Relaxed structures: amorphous SiO2/HfO2 with an oxide layer of 75% Gd and 25% La

Each slab has the added oxide between SiO2 below and HfO2 above. Learned potentials melted, quenched and relaxed it. DFT then relaxed only its middle, for up to 12 steps.

A slab (Gd6Hf24La2O108Si24), relaxed in r2SCAN:
164
Lattice="10.5 0 0 0 10.5 0 0 0 29" pbc="T T F"
O 9.89 1.242 5.04
O 2.17 0.05 5.081
O 4.675 0.869 5.106
O 7.197 1.579 5.283
O 4.207 8.718 5.442
O 5.341 3.475 5.561
Si 0.76 0.581 5.733
Si 3.661 10.243 5.71
Si 5.706 1.906 5.826
O 4.379 6.017 5.82
O 2.787 3.875 5.922
Si 8.631 1.666 6.033
Si 4.265 4.461 6.275
Si 4.683 7.5 6.433
O 0.191 9.733 6.44
O 8.65 3.185 6.622
O 0.354 4.46 6.591
O 1.183 1.843 6.658
O 6.298 7.531 6.694
Si 1.56 3.396 6.87
O 8.454 5.859 6.997
Si 9.352 4.511 7.226
O 8.646 0.603 7.276
O 3.704 10.429 7.336
O 5.608 1.663 7.443
Si 7.62 7.162 7.581
O 8.622 8.437 7.578
Si 9.533 9.768 7.582
O 3.813 7.754 7.788
O 4.452 4.374 7.899
Si 4.726 0.668 8.366
O 2.054 3.38 8.415
O 9.582 4.357 8.822
Si 3.195 4.405 8.968
O 2.585 5.932 9.081
O 10.137 10.004 9.066
O 7.36 6.873 9.17
O 5.528 10.033 9.211
Si 3.705 7.089 9.251
O 3.762 1.37 9.477
O 5.007 6.295 9.839
O 3.595 8.37 10.218
Si 9.967 4.373 10.367
O 3.443 4.008 10.507
Si 6.392 6.861 10.472
Si 4.911 9.296 10.548
O 1.748 10.409 10.53
Si 0.204 9.912 10.576
Si 3.069 0.77 10.84
O 0.771 3.487 10.771
O 10.24 5.862 10.874
O 8.684 3.72 11.097
O 0.011 8.394 11.06
O 6.108 8.36 11.074
Si 2.235 3.459 11.435
O 4.265 10.395 11.549
O 9.908 0.337 11.655
O 6.923 6.039 11.75
O 2.682 1.971 11.823
Si 10.411 7.058 11.953
Si 8.214 3.194 12.524
O 6.872 2.372 12.616
O 2.146 4.315 12.818
O 9.049 6.99 12.9
O 1.114 6.948 12.973
Si 10.024 0.79 13.215
Si 7.699 6.136 13.181
O 9.445 2.389 13.258
O 4.431 5.866 13.451
O 8.015 4.521 13.561
O 0.989 1.03 13.803
Si 3.363 4.782 13.817
O 9.088 10.433 14.228
O 3.909 3.325 14.389
Gd 6.127 2.767 14.61
O 7.085 6.657 14.586
La 0.794 3.084 14.895
La 1.006 7.265 15.197
O 2.661 5.198 15.275
O 3.023 8.268 15.341
Gd 4.797 6.829 15.492
O 10.194 5.015 15.782
O 5.812 4.534 16.036
O 7.448 1.59 16.067
Hf 9.059 0.051 16.219
O 4.774 1.784 16.168
Gd 3.689 10.154 16.212
O 10.435 1.438 16.317
Gd 8.095 5.425 16.287
O 10.216 8.877 16.427
Hf 3.826 3.775 16.494
O 5.376 8.722 16.458
O 2.015 3.077 17.148
O 4.102 5.668 17.554
Hf 6.317 1.627 17.733
O 1.529 7.1 17.844
O 7.461 10.204 17.789
O 2.08 10.352 17.792
O 9.216 6.455 17.932
O 7.306 3.612 17.975
O 6.625 6.785 18.043
Gd 0.533 5.1 18.071
O 4.854 0.066 18.198
O 9.905 3.214 18.24
O 9.928 0.017 18.299
Hf 0.649 1.661 18.274
O 4.739 3.167 18.272
Hf 0.699 8.812 18.391
Hf 6.048 8.782 18.351
Hf 5.854 4.963 18.549
O 7.396 1.585 19.546
O 2.125 4.735 19.544
Gd 3.115 6.768 19.543
O 2.148 1.644 19.641
Hf 8.565 3.373 19.715
Hf 8.425 6.781 19.719
Hf 3.396 10.418 19.679
Hf 8.54 10.399 19.741
Hf 3.387 3.241 19.837
O 7.447 8.63 19.842
O 2.115 8.825 19.835
O 4.7 8.594 19.899
O 7.325 5.091 20.001
O 9.935 8.494 20.013
O 9.853 5.12 20.147
O 9.909 1.593 20.194
O 4.671 5.013 20.184
O 4.592 1.541 20.3
O 3.516 3.315 21.816
O 8.767 3.309 21.812
O 3.508 6.824 21.82
O 8.76 6.819 21.812
O 3.506 10.322 21.817
O 8.757 10.319 21.81
O 0.794 3.316 22.004
O 6.043 3.317 22.004
O 0.787 6.818 22.011
O 6.035 6.819 22.014
O 0.785 10.32 22.011
O 6.034 10.318 22.012
Hf 4.922 1.569 22.299
Hf 10.172 1.568 22.296
Hf 4.926 5.066 22.3
Hf 10.178 5.064 22.295
Hf 4.92 8.57 22.305
Hf 10.171 8.569 22.297
Hf 2.259 3.316 23.398
Hf 7.511 3.314 23.395
Hf 2.257 6.819 23.402
Hf 7.51 6.816 23.397
Hf 2.255 10.32 23.401
Hf 7.507 10.317 23.397
O 1.108 1.572 23.826
O 3.55 1.569 23.773
O 6.36 1.57 23.825
O 8.8 1.563 23.77
O 1.114 5.066 23.824
O 3.554 5.067 23.769
O 6.366 5.065 23.825
O 8.805 5.063 23.763
O 1.108 8.569 23.824
O 3.549 8.574 23.777
O 6.361 8.568 23.827
O 8.801 8.569 23.767

A slab (Gd6Hf24La2O108Si24), relaxed in r2SCAN:
164
Lattice="10.5 0 0 0 10.5 0 0 0 30" pbc="T T F"
O 2.688 8.373 5.473
O 5.634 8.903 5.512
O 8.114 7.74 5.57
O 8.917 5.226 5.805
O 0.233 7.231 5.794
O 9.83 2.774 6.017
O 2.514 5.866 6.143
O 7.098 3.295 6.221
Si 9.237 6.753 6.233
Si 4.132 8.754 6.175
O 1.936 1.716 6.293
Si 1.753 7.309 6.32
Si 7.04 8.724 6.317
O 4.581 2.198 6.482
Si 8.638 3.799 6.518
O 4.945 4.82 6.463
O 7.721 10.191 6.536
Si 0.407 1.832 6.844
O 3.812 10.216 6.782
O 10.269 0.332 6.889
Si 5.612 3.394 6.886
Si 3.354 1.25 6.994
Si 3.883 5.871 7.038
O 4.424 7.41 7.063
Si 8.854 0.055 7.648
O 6.888 8.104 7.838
O 9.16 6.843 7.856
O 1.863 7.658 7.94
O 8.757 3.938 8.145
O 0.353 2.418 8.383
O 8.46 1.379 8.498
O 5.71 3.415 8.491
O 3.043 1.366 8.562
O 3.432 5.638 8.593
Si 8.254 7.881 8.71
O 9.001 9.326 8.693
Si 9.342 2.672 8.976
Si 2.546 6.866 9.218
O 1.211 6.354 9.967
Si 5.422 2.999 10.052
Si 3.116 1.288 10.159
O 8.238 7.338 10.227
O 3.479 7.661 10.219
O 4.724 1.57 10.341
O 9.334 3.006 10.564
O 2.335 2.595 10.815
O 6.831 2.763 10.768
O 4.505 4.059 10.949
O 2.694 10.478 10.909
O 7.699 5.073 11.407
Si 8.059 3.486 11.476
Si 8.623 6.384 11.464
Si 1.154 6.228 11.557
Si 3.066 3.749 11.661
O 10.101 5.809 11.774
O 2.18 5.05 11.962
La 3.742 8.837 12.046
O 1.47 7.533 12.458
O 6.025 8.513 12.608
O 8.387 7.226 12.837
O 8.186 3.097 13.031
O 3.172 3.166 13.221
O 10.349 0.116 13.65
Si 7.043 7.833 13.576
Gd 8.409 1.087 14.101
La 0.258 8.57 14.111
O 2.475 10.048 14.065
O 6.264 0.6 14.418
O 6.463 6.576 14.487
O 5.499 3.456 14.587
Si 3.893 3.604 14.628
O 3.905 7.943 14.595
O 7.909 8.842 14.585
Gd 1.384 1.524 14.652
Gd 7.563 4.349 14.893
O 9.95 2.458 15.104
O 3.497 5.066 15.191
Si 3.151 9.216 15.289
O 3.492 2.34 15.574
Hf 4.811 6.469 15.696
Hf 5.516 1.591 15.787
O 7.383 2.462 16.09
O 1.821 8.749 16.139
O 4.212 10.161 16.108
O 8.898 0.009 16.166
O 9.046 5.273 16.204
Si 8.19 9.08 16.191
O 9.357 7.955 16.544
O 6.098 5.263 16.827
O 1.118 1.286 16.935
Gd 9.406 1.968 17.14
O 6.897 8.789 17.067
Si 9.47 6.435 17.195
O 4.366 7.637 17.197
O 0.497 6.378 17.696
Hf 5.142 9.349 17.747
O 5.791 0.879 17.783
Gd 1.474 8.533 18.337
O 8.462 6.339 18.533
Hf 6.776 5.044 18.628
Hf 1.777 1.479 18.741
O 3.129 10.338 18.683
O 8.285 0.331 18.835
O 2.968 3.153 18.83
O 8.137 3.312 18.798
Gd 1.615 4.977 19.03
O 0.263 2.905 19.149
O 2.695 6.884 19.079
Hf 6.832 1.698 19.295
O 5.69 3.474 19.321
O 0.548 0.167 19.612
O 5.674 6.183 19.713
O 10.207 8.285 19.711
O 5.116 8.869 19.751
Hf 9.296 10.112 20.342
Hf 4.071 6.998 20.429
Hf 4.097 3.157 20.463
Hf 9.334 3.525 20.464
O 10.479 5.254 20.473
Hf 9.114 6.834 20.469
Hf 3.952 10.295 20.542
O 5.344 1.324 20.585
O 2.781 1.566 20.906
O 3.164 5.008 20.884
O 7.975 5.041 20.898
O 8.28 1.671 20.955
O 8.081 8.539 21.009
O 2.863 8.645 21.037
O 4.045 3.336 22.59
O 9.296 3.328 22.592
O 4.051 6.828 22.59
O 9.3 6.831 22.589
O 4.05 10.326 22.593
O 9.299 10.328 22.592
O 1.52 3.329 22.787
O 6.77 3.329 22.786
O 1.526 6.831 22.782
O 6.775 6.831 22.789
O 1.523 10.33 22.787
O 6.773 10.328 22.784
Hf 2.636 1.58 23.076
Hf 7.887 1.58 23.076
Hf 2.639 5.08 23.074
Hf 7.887 5.08 23.075
Hf 2.642 8.581 23.076
Hf 7.891 8.58 23.077
Hf 0.05 3.328 24.176
Hf 5.299 3.33 24.173
Hf 0.057 6.829 24.171
Hf 5.304 6.829 24.176
Hf 0.054 10.327 24.175
Hf 5.307 10.328 24.174
O 4.01 1.585 24.545
O 9.259 1.58 24.549
O 9.26 5.082 24.546
O 4.015 8.579 24.55
O 9.266 8.581 24.549
O 1.2 1.578 24.603
O 6.45 1.578 24.599
O 1.2 5.08 24.597
O 4.007 5.082 24.55
O 6.449 5.078 24.6
O 1.206 8.578 24.599
O 6.456 8.581 24.601

A slab (Gd6Hf24La2O108Si24), relaxed in r2SCAN:
164
Lattice="10.5 0 0 0 10.5 0 0 0 29" pbc="T T F"
O 8.064 9.692 5.017
O 6.904 7.275 5.258
O 8.141 2.042 5.458
O 1.685 6.778 5.528
O 9.667 7.594 5.532
O 1.143 9.414 5.522
O 4.306 6.373 5.654
Si 8.178 8.204 5.722
O 1.596 1.596 5.836
O 2.412 4.269 5.896
Si 8.206 0.493 6.012
Si 0.683 7.931 6.056
O 10.346 3.455 6.21
Si 2.838 5.842 6.181
Si 5.647 7.048 6.31
Si 0.858 0.258 6.404
O 9.749 0.4 6.526
Si 1.409 3.101 6.469
Si 8.802 3.103 6.535
O 8.108 4.556 6.71
O 5.395 8.51 7.04
O 6.993 0.261 7.106
O 7.948 8.412 7.343
O 6.148 6.028 7.458
O 0.767 7.976 7.686
O 2.857 6.079 7.776
Si 6.639 9.309 7.775
O 8.52 2.298 7.931
O 1.36 10.481 7.927
Si 7.375 5.182 8.027
O 1.627 2.932 8.056
Si 0.899 9.18 8.777
O 6.852 3.969 8.961
O 8.55 5.882 8.986
Si 3.004 7.091 9.065
O 4.584 7.409 9.2
O 6.334 9.403 9.339
Si 2.393 2.473 9.433
Si 7.907 2.808 9.409
O 2.278 8.501 9.398
O 3.478 3.702 9.658
O 3.142 1.104 9.769
O 9.218 3.539 10.026
O 10.415 9.47 10.007
Si 5.434 8.326 10.175
Si 9.093 5.114 10.348
O 2.716 6.154 10.334
O 1.19 2.605 10.521
O 7.154 2.07 10.663
Si 3.5 4.829 10.772
O 6.572 7.35 10.869
O 0.013 5.549 11.029
O 5.058 5.195 11.29
O 7.88 5.221 11.426
O 4.744 9.03 11.409
Si 10.25 9.748 11.637
Si 6.493 5.959 11.71
Gd 3.772 0.521 11.794
O 10.23 0.871 11.87
Si 0.77 2.106 11.999
O 4.74 2.609 12.034
O 2.511 4.451 12.046
Si 6.317 2.137 12.133
Si 0.885 4.849 12.235
O 8.908 9.082 12.161
O 6.114 0.577 12.544
O 1.056 9.168 12.454
O 0.13 3.467 12.667
La 6.833 8.963 12.849
O 2.077 1.701 12.867
O 6.376 6.23 13.288
O 6.815 3.082 13.367
Gd 4.728 4.519 13.548
O 0.892 5.793 13.549
O 3.626 6.399 13.594
O 3.091 9.991 13.91
Si 1.639 9.261 13.993
Si 2.249 6.364 14.374
O 1.71 7.84 14.766
O 0.699 10.23 14.928
O 8.212 0.66 15.104
Gd 2.418 1.338 15.086
O 6.709 8.371 15.187
O 0.49 2.274 15.407
O 5.626 4.807 15.529
O 2.357 5.218 15.545
Gd 7.115 2.972 15.635
O 8.274 5.019 15.598
O 5.579 1.084 15.895
Hf 6.915 6.414 15.884
La 0.034 4.562 16.008
Hf 6.871 10.113 16.139
Hf 9.892 0.835 16.199
O 3.356 2.586 16.705
O 8.924 2.511 17.044
Gd 4.018 4.923 17.164
O 3.262 10.172 17.436
O 5.656 6.613 17.546
O 3.136 6.979 17.536
O 8.011 7.157 17.462
O 8.362 10.115 17.513
O 5.757 3.072 17.641
O 0.131 6.812 17.587
O 0.367 10.14 17.66
Hf 4.477 1.337 17.779
O 0.744 3.305 17.863
O 5.825 10.004 17.924
Hf 9.606 8.402 18.139
Hf 4.195 8.465 18.163
Hf 9.552 3.052 18.981
O 8.123 4.481 18.994
O 3.014 4.721 19.117
O 2.932 1.435 19.25
Gd 1.649 6.607 19.171
Hf 6.883 6.737 19.235
Hf 1.675 10.274 19.218
Hf 6.576 3.28 19.413
Hf 7.201 10.342 19.42
O 8.081 1.676 19.47
Hf 1.934 3.178 19.45
O 2.852 8.672 19.549
O 8.108 8.493 19.587
O 5.576 1.38 19.741
O 0.346 1.55 19.835
O 5.701 5.04 19.837
O 5.539 8.2 19.752
O 0.288 8.561 19.765
O 0.29 4.621 19.887
O 1.531 3.185 21.458
O 6.787 3.181 21.466
O 1.536 6.68 21.457
O 6.787 6.675 21.462
O 1.531 10.178 21.457
O 6.781 10.184 21.464
O 9.501 10.181 21.649
O 4.257 3.181 21.651
O 9.508 3.185 21.662
O 4.26 6.681 21.659
O 9.508 6.684 21.654
O 4.255 10.183 21.659
Hf 0.117 1.431 21.938
Hf 5.372 1.433 21.949
Hf 0.122 4.935 21.943
Hf 5.374 4.93 21.945
Hf 0.121 8.434 21.939
Hf 5.37 8.432 21.945
Hf 2.784 3.18 23.041
Hf 2.784 6.68 23.045
Hf 8.037 6.681 23.047
Hf 2.781 10.181 23.044
Hf 8.035 10.18 23.046
Hf 8.035 3.182 23.052
O 1.485 1.431 23.41
O 6.738 1.435 23.425
O 1.486 4.936 23.42
O 6.738 4.931 23.424
O 1.488 8.433 23.414
O 6.74 8.431 23.416
O 3.926 1.435 23.47
O 9.18 1.427 23.465
O 3.928 4.927 23.465
O 9.182 4.936 23.47
O 3.929 8.43 23.47
O 9.182 8.434 23.467

A slab (Gd6Hf24La2O108Si24), relaxed in r2SCAN:
164
Lattice="10.5 0 0 0 10.5 0 0 0 30" pbc="T T F"
O 3.106 8.949 5.431
O 0.48 10.253 5.46
O 5.95 8.423 5.582
O 4.925 0.256 5.912
O 8.492 9.428 6.019
Si 4.584 9.181 6.109
O 8.967 1.576 6.16
Si 1.683 9.349 6.154
Si 9.61 0.079 6.338
O 7.892 6.78 6.257
Si 7.364 8.308 6.426
O 0.907 7.991 6.547
O 6.48 2.259 6.675
O 8.209 4.13 6.85
O 10.202 5.732 6.97
Si 5.309 1.259 7.115
Si 8.014 2.541 7.082
Si 8.597 5.654 7.201
O 3.987 2.076 7.484
O 2.145 10.183 7.466
Si 0.682 6.831 7.626
O 4.511 8.769 7.703
O 10.131 0.107 7.896
O 2.105 6.207 7.997
O 7.072 8.589 8.009
O 5.833 0.377 8.378
O 1.533 2.036 8.444
Si 1.116 0.447 8.459
Si 5.747 9.278 8.648
O 8.243 2.182 8.654
Si 3.064 2.583 8.682
O 3.358 4.165 8.75
O 8.265 6.064 8.751
O 0.012 7.313 9.03
Si 2.675 5.5 9.317
Si 9.146 6.936 9.848
O 9.681 3.853 9.869
O 1.42 10.169 9.895
Si 9.062 2.399 10.043
O 10.222 1.313 10.145
O 3.671 1.972 10.116
O 1.469 4.915 10.212
O 3.5 6.544 10.228
O 5.827 9.133 10.233
O 8.349 8.235 10.387
Gd 6.138 1.294 10.79
Si 0.055 4.699 10.941
Si 0.654 0.423 11.137
O 9.666 6.047 11.103
O 8.116 2.094 11.292
Si 7.091 8.705 11.32
O 5.747 3.241 11.617
Si 3.228 1.837 11.736
O 1.707 1.449 11.801
Si 3.415 6.741 11.848
O 7.25 10.191 11.977
O 4.218 0.543 12.136
O 0.235 3.805 12.252
O 6.673 7.564 12.3
O 3.794 8.265 12.275
O 10.302 10.291 12.308
O 4.516 5.661 12.419
O 1.99 6.282 12.438
O 3.469 3.166 12.627
Si 4.876 4.043 12.7
Si 3.817 9.689 13.135
Gd 8.744 0.826 13.29
O 0.036 7.637 13.641
Si 1.119 6.505 13.813
Si 0.13 3.563 13.876
O 2.486 10.029 13.875
O 9.1 2.993 14.098
O 5.585 4.254 14.136
Gd 5.936 6.805 14.125
O 5.107 9.521 14.107
O 0.462 5.091 14.417
O 1.141 2.53 14.549
O 7.765 6.056 14.806
O 2.157 6.907 15.019
La 0.781 9.131 15.195
O 9.359 0.138 15.306
Gd 7.453 3.989 15.347
Si 5.569 9.724 15.696
O 6.624 0.469 15.806
O 6.337 8.294 15.88
La 1.803 2.15 16.72
O 10.218 7.399 16.712
O 4.276 9.849 16.653
Gd 1.211 5.822 16.76
Gd 8.056 7.18 16.792
Hf 8.375 0.759 16.887
O 0.111 3.892 16.971
O 6.911 5.173 17.043
O 8.125 2.685 17.264
O 2.892 4.075 17.417
O 1.576 9.72 17.391
O 10.138 1.185 18.037
O 8.132 9.791 18.22
Hf 3.492 9.862 18.525
Hf 9.768 3.253 18.553
O 2.436 1.075 18.78
Hf 6.845 4.796 18.95
O 1.812 6.173 18.893
O 7.364 7.026 18.903
O 5.212 0.478 18.96
O 4.948 5.558 19.11
Hf 0.363 9.908 19.06
Hf 3.146 4.682 19.267
O 8.864 4.877 19.273
O 4.865 8.513 19.408
O 1.047 3.337 19.543
O 6.337 3.05 19.596
Hf 6.657 9.597 19.596
O 2.078 8.95 19.777
O 10.079 8.217 19.89
Hf 5.229 1.759 20.547
O 3.6 3.138 20.462
Hf 8.659 6.847 20.526
Hf 1.939 1.837 20.59
Hf 5.343 6.963 20.577
Hf 1.475 7.191 20.564
O 0.357 0.527 20.726
O 6.804 0.491 20.988
O 6.913 5.651 21.01
O 3.361 6.164 20.986
O 7.02 8.249 20.997
O 3.517 0.583 21.07
O 10.458 5.974 21.09
O 1.718 1.779 22.657
O 5.219 1.779 22.661
O 8.719 1.78 22.66
O 1.72 7.031 22.666
O 5.219 7.027 22.663
O 8.723 7.031 22.663
O 1.723 4.503 22.856
O 5.221 4.5 22.857
O 8.722 4.504 22.86
O 1.722 9.752 22.859
O 5.223 9.75 22.855
O 8.721 9.752 22.857
Hf 3.473 0.365 23.141
Hf 6.973 0.366 23.144
Hf 10.471 0.367 23.142
Hf 3.472 5.617 23.146
Hf 6.972 5.616 23.145
Hf 10.472 5.619 23.148
Hf 1.722 3.028 24.243
Hf 5.221 3.028 24.247
Hf 8.722 3.028 24.246
Hf 5.221 8.279 24.247
Hf 8.721 8.28 24.248
Hf 1.721 8.281 24.251
O 3.471 1.733 24.611
O 6.972 1.732 24.618
O 10.471 1.734 24.613
O 3.473 6.983 24.619
O 6.972 6.984 24.617
O 10.47 6.985 24.622
O 3.471 4.175 24.671
O 6.97 4.174 24.672
O 10.474 4.174 24.67
O 3.473 9.426 24.671
O 6.97 9.425 24.672
O 10.471 9.427 24.67

A slab (Gd6Hf24La2O108Si24), relaxed in r2SCAN:
164
Lattice="10.5 0 0 0 10.5 0 0 0 29" pbc="T T F"
O 5.563 3.87 5.03
O 8.309 4.967 5.044
O 2.836 3.386 5.264
O 0.028 6.51 5.303
O 0.514 9.245 5.419
O 0.252 3.848 5.527
O 1.137 1.319 5.722
Si 7.028 4.199 5.732
Si 9.777 5.136 5.766
O 6.629 0.207 5.924
O 9.182 0.542 5.943
O 7.637 2.713 5.94
Si 4.324 3.213 5.906
O 4.456 1.588 6.035
Si 1.472 2.885 6
Si 0.607 7.782 6.133
O 4.326 9.26 6.083
Si 0.201 0.11 6.255
Si 7.81 1.194 6.44
Si 5.103 0.162 6.476
O 2.194 7.564 6.452
O 6.644 5.121 7.027
Si 3.623 8.075 7.022
O 4.559 6.758 7.236
O 4.365 4.037 7.328
O 9.522 5.233 7.353
O 10.154 7.907 7.457
O 1.792 2.909 7.592
Si 5.218 5.362 7.795
O 0.399 10.289 7.876
O 7.838 1.337 8.041
O 5.194 0.178 8.084
O 3.38 8.829 8.448
Si 10.381 8.952 8.689
Si 9.423 4.935 8.881
O 10.123 2.021 8.986
Si 0.976 2.931 9.018
O 8.264 3.829 9.051
O 8.82 9.315 9.116
Si 4.741 9.517 9.125
Si 8.531 2.235 9.178
O 6.106 8.548 9.188
O 0.392 4.431 9.355
O 5.466 5.48 9.388
O 8.94 6.266 9.627
O 0.606 8.316 9.981
Si 7.484 9.04 9.959
O 1.887 2.438 10.239
O 7.907 1.933 10.611
O 4.416 10.026 10.646
O 6.958 10.266 10.825
Si 5.76 5.171 10.956
Si 8.508 6.607 11.135
O 5.888 3.592 11.167
O 1.99 6.347 11.167
O 7.913 8.091 11.209
Si 0.849 7.487 11.391
O 7.206 5.721 11.537
Si 6.883 2.471 11.744
Si 5.625 10.368 11.732
O 4.477 5.743 11.799
Si 1.609 2.603 11.856
O 9.937 6.73 11.937
O 10.489 2.876 12.087
O 2.47 3.934 12.235
Si 2.888 5.467 12.237
O 5.806 1.372 12.284
O 1.395 8.515 12.497
O 2.054 1.34 12.697
O 7.909 2.92 12.91
O 5.597 9.33 12.959
O 9.394 0.637 13.185
Si 9.409 2.268 13.179
Gd 3.67 8.214 13.508
O 2.717 6.14 13.686
Gd 1.011 10.286 13.75
La 7.876 9.326 14.257
O 9.807 2.795 14.655
O 2.664 9.473 14.871
O 7.12 5.691 15.273
O 4.402 7.594 15.428
O 7.521 0.642 15.459
O 10.251 9.842 15.64
La 9.199 5.069 15.669
O 0.157 7.018 15.785
Gd 2.195 5.984 15.982
O 4.387 0.963 16.076
O 7.199 8.358 16.102
O 4.206 5.026 16.34
Gd 9.478 1.374 16.377
Hf 5.696 6.404 16.357
O 0.756 4.149 16.532
Hf 6.118 1.468 16.58
O 7.731 2.929 16.845
Gd 3.726 9.383 16.826
Hf 0.29 8.51 17.152
O 2.164 7.743 17.387
O 1.823 10.274 17.846
O 9.102 7.557 17.872
O 6.164 10.479 17.933
O 5.574 7.753 17.97
O 9.015 10.2 18.025
Hf 7.447 8.753 18.067
O 9.176 4.878 18.228
O 6.017 5.222 18.195
Gd 3.953 3.988 18.252
O 2.165 5.32 18.284
O 5.58 2.476 18.418
O 10.037 2.174 18.514
Hf 0.624 3.92 18.475
Hf 7.434 3.802 18.659
O 2.21 2.635 18.94
Hf 2.142 0.744 19.499
O 0.45 7.626 19.57
Hf 9.168 0.806 19.703
Hf 5.907 0.941 19.736
Hf 9.23 6.462 19.663
Hf 2.193 6.696 19.741
O 7.613 2.184 19.839
Hf 5.567 6.613 19.756
O 7.44 7.538 19.755
O 3.877 7.678 19.919
O 4.015 0.198 20.005
O 0.44 0.001 20.239
O 0.418 5.065 20.197
O 4.104 5.088 20.175
O 7.44 10.175 20.178
O 7.567 5.042 20.263
O 2.224 1.015 21.82
O 5.729 1.012 21.819
O 9.228 1.016 21.82
O 2.233 6.265 21.833
O 5.732 6.264 21.833
O 9.235 6.27 21.839
O 2.228 3.738 22.024
O 5.731 3.737 22.021
O 9.231 3.742 22.028
O 2.233 8.985 22.016
O 5.731 8.983 22.017
O 9.232 8.988 22.025
Hf 0.481 4.856 22.32
Hf 3.981 4.853 22.313
Hf 7.481 4.856 22.318
Hf 0.483 10.104 22.301
Hf 3.982 10.102 22.299
Hf 7.48 10.101 22.303
Hf 2.228 2.263 23.407
Hf 5.729 2.263 23.406
Hf 9.228 2.263 23.409
Hf 2.234 7.519 23.415
Hf 5.732 7.517 23.416
Hf 9.234 7.52 23.421
O 0.476 0.969 23.776
O 3.979 0.97 23.771
O 7.478 0.969 23.776
O 0.479 3.41 23.842
O 3.979 3.411 23.837
O 7.478 3.411 23.84
O 0.489 6.223 23.796
O 3.984 6.222 23.788
O 7.482 6.222 23.793
O 0.486 8.666 23.835
O 3.982 8.667 23.835
O 7.48 8.665 23.837

A slab (Gd6Hf24La2O108Si24), relaxed in r2SCAN:
164
Lattice="10.5 0 0 0 10.5 0 0 0 29" pbc="T T F"
O 8.124 0.929 5.044
O 9.106 3.44 5.244
O 7.974 6.078 5.187
O 0.269 1.223 5.316
O 7.489 8.835 5.261
O 5.513 0.102 5.357
Si 9.298 1.867 5.682
Si 7.098 10.354 5.705
O 2.879 0.58 5.856
O 4.642 2.486 5.948
Si 7.268 7.373 5.941
Si 8.251 4.642 5.966
O 5.643 7.14 5.981
O 1.047 9.253 6.12
Si 1.318 0.357 6.236
Si 4.408 0.924 6.24
O 6.774 4.021 6.166
O 4.247 4.987 6.203
O 2.831 7.26 6.3
Si 5.257 3.793 6.635
Si 4.265 6.544 6.623
Si 1.547 7.996 7.026
O 7.22 0.104 7.317
O 9.171 1.807 7.302
O 0.276 7.023 7.309
O 9.016 5.047 7.355
O 8.074 7.434 7.374
O 4.71 0.629 7.83
O 1.049 0.831 7.773
Si 9.333 6.546 7.929
O 5.75 8.758 8.134
O 5.366 3.629 8.247
O 4.401 6.579 8.245
O 2.059 8.61 8.434
Si 6.03 10.327 8.371
Si 10.263 1.562 8.454
O 2.837 3.448 8.807
O 0.225 3.026 8.885
Si 5.001 7.763 9.19
Si 4.386 3.511 9.508
O 9.444 6.532 9.527
O 9.567 0.688 9.614
Si 1.492 3.51 9.692
O 6.394 0.15 9.879
O 3.981 8.716 10.028
Si 2.35 8.896 10.05
O 1.041 4.986 10.248
O 5.879 6.958 10.306
O 5.129 2.376 10.468
O 4.298 4.813 10.491
Si 9.922 5.447 10.628
O 1.951 10.402 10.697
O 9.003 4.179 10.81
O 1.827 2.563 10.941
Si 6.173 1.251 11.033
O 1.732 7.832 11.066
Si 9.088 0.561 11.167
Si 5.292 5.847 11.343
O 7.761 1.593 11.442
Si 1.47 1.142 11.646
O 8.881 9.589 11.714
O 10.362 1.221 11.983
Gd 2.093 5.975 12.108
O 10.162 6.132 12.08
O 6.378 5.069 12.231
O 5.532 0.614 12.352
O 4.242 6.469 12.428
La 8.375 3.898 12.972
O 2.18 1.398 13.086
La 9.596 8.147 13.335
O 2.869 4.122 13.568
O 4.15 9.41 13.719
Si 5.55 10.194 13.688
O 6.938 9.339 13.97
O 0.79 9.48 14.045
Si 2.248 2.724 14.088
O 1.494 6.842 14.129
Gd 5.02 5.231 14.261
O 0.689 3.039 14.571
Hf 2.617 8.536 14.604
O 6.872 4.044 14.721
O 9.218 5.418 14.678
O 5.758 0.676 15.007
O 2.854 1.961 15.381
Gd 0.729 0.71 15.485
Gd 0.808 5.175 15.494
O 6.358 6.499 15.472
O 3.869 7.276 15.573
Hf 7.438 10.112 15.821
O 8.966 0.968 15.88
O 8.891 8.658 15.971
O 4.348 4.141 16.109
Hf 7.845 5.175 16.128
O 2.263 9.666 16.17
Gd 4.74 1.924 16.534
Hf 5.332 7.363 16.935
O 7.967 3.489 17.135
O 6.271 9.113 17.146
O 9.934 5.883 17.197
O 2.037 4.681 17.376
Si 3.645 4.514 17.524
O 6.962 0.861 17.628
Hf 9.397 7.767 17.678
O 0.481 0.806 17.771
Hf 8.743 1.846 17.75
O 7.279 6.442 17.751
O 3.595 0.756 18.006
O 4.343 5.904 18.007
O 0.605 8.431 18.185
Hf 2.156 9.714 18.175
O 3.468 8.302 18.415
O 4.227 3.295 18.471
O 9.925 3.042 18.898
Gd 0.489 4.934 19.224
O 8.277 8.485 19.181
Hf 6.776 9.951 19.165
O 8.853 0.702 19.646
O 5.754 8.192 19.567
Hf 0.37 1.519 19.724
Hf 3.61 1.816 19.71
O 1.883 2.86 19.789
Hf 7.267 6.707 19.769
Hf 3.926 6.921 19.789
O 2.067 0.277 20.082
O 5.419 0.542 20.145
O 9.014 5.772 20.114
O 5.55 5.727 20.247
O 2.274 5.859 20.152
O 0.285 1.752 21.821
O 3.785 1.759 21.817
O 7.285 1.76 21.82
O 0.289 7.002 21.825
O 3.786 7.011 21.822
O 7.285 7.012 21.825
O 0.287 4.477 22.015
O 3.786 4.485 22.018
O 7.289 4.486 22.013
O 0.286 9.726 22.006
O 3.787 9.733 22.02
O 7.285 9.733 22.018
Hf 2.035 0.347 22.299
Hf 9.037 0.349 22.3
Hf 5.535 0.35 22.305
Hf 2.036 5.598 22.307
Hf 5.537 5.602 22.303
Hf 9.04 5.6 22.306
Hf 0.285 3.009 23.406
Hf 3.785 3.012 23.403
Hf 7.286 3.016 23.402
Hf 0.286 8.264 23.404
Hf 3.785 8.262 23.409
Hf 7.285 8.265 23.409
O 2.034 1.717 23.771
O 5.533 1.722 23.774
O 9.035 1.719 23.773
O 2.034 4.159 23.835
O 5.538 4.162 23.828
O 9.036 4.161 23.832
O 2.039 6.969 23.779
O 5.534 6.971 23.777
O 9.036 6.971 23.778
O 2.031 9.411 23.83
O 5.536 9.413 23.837
O 9.04 9.414 23.829
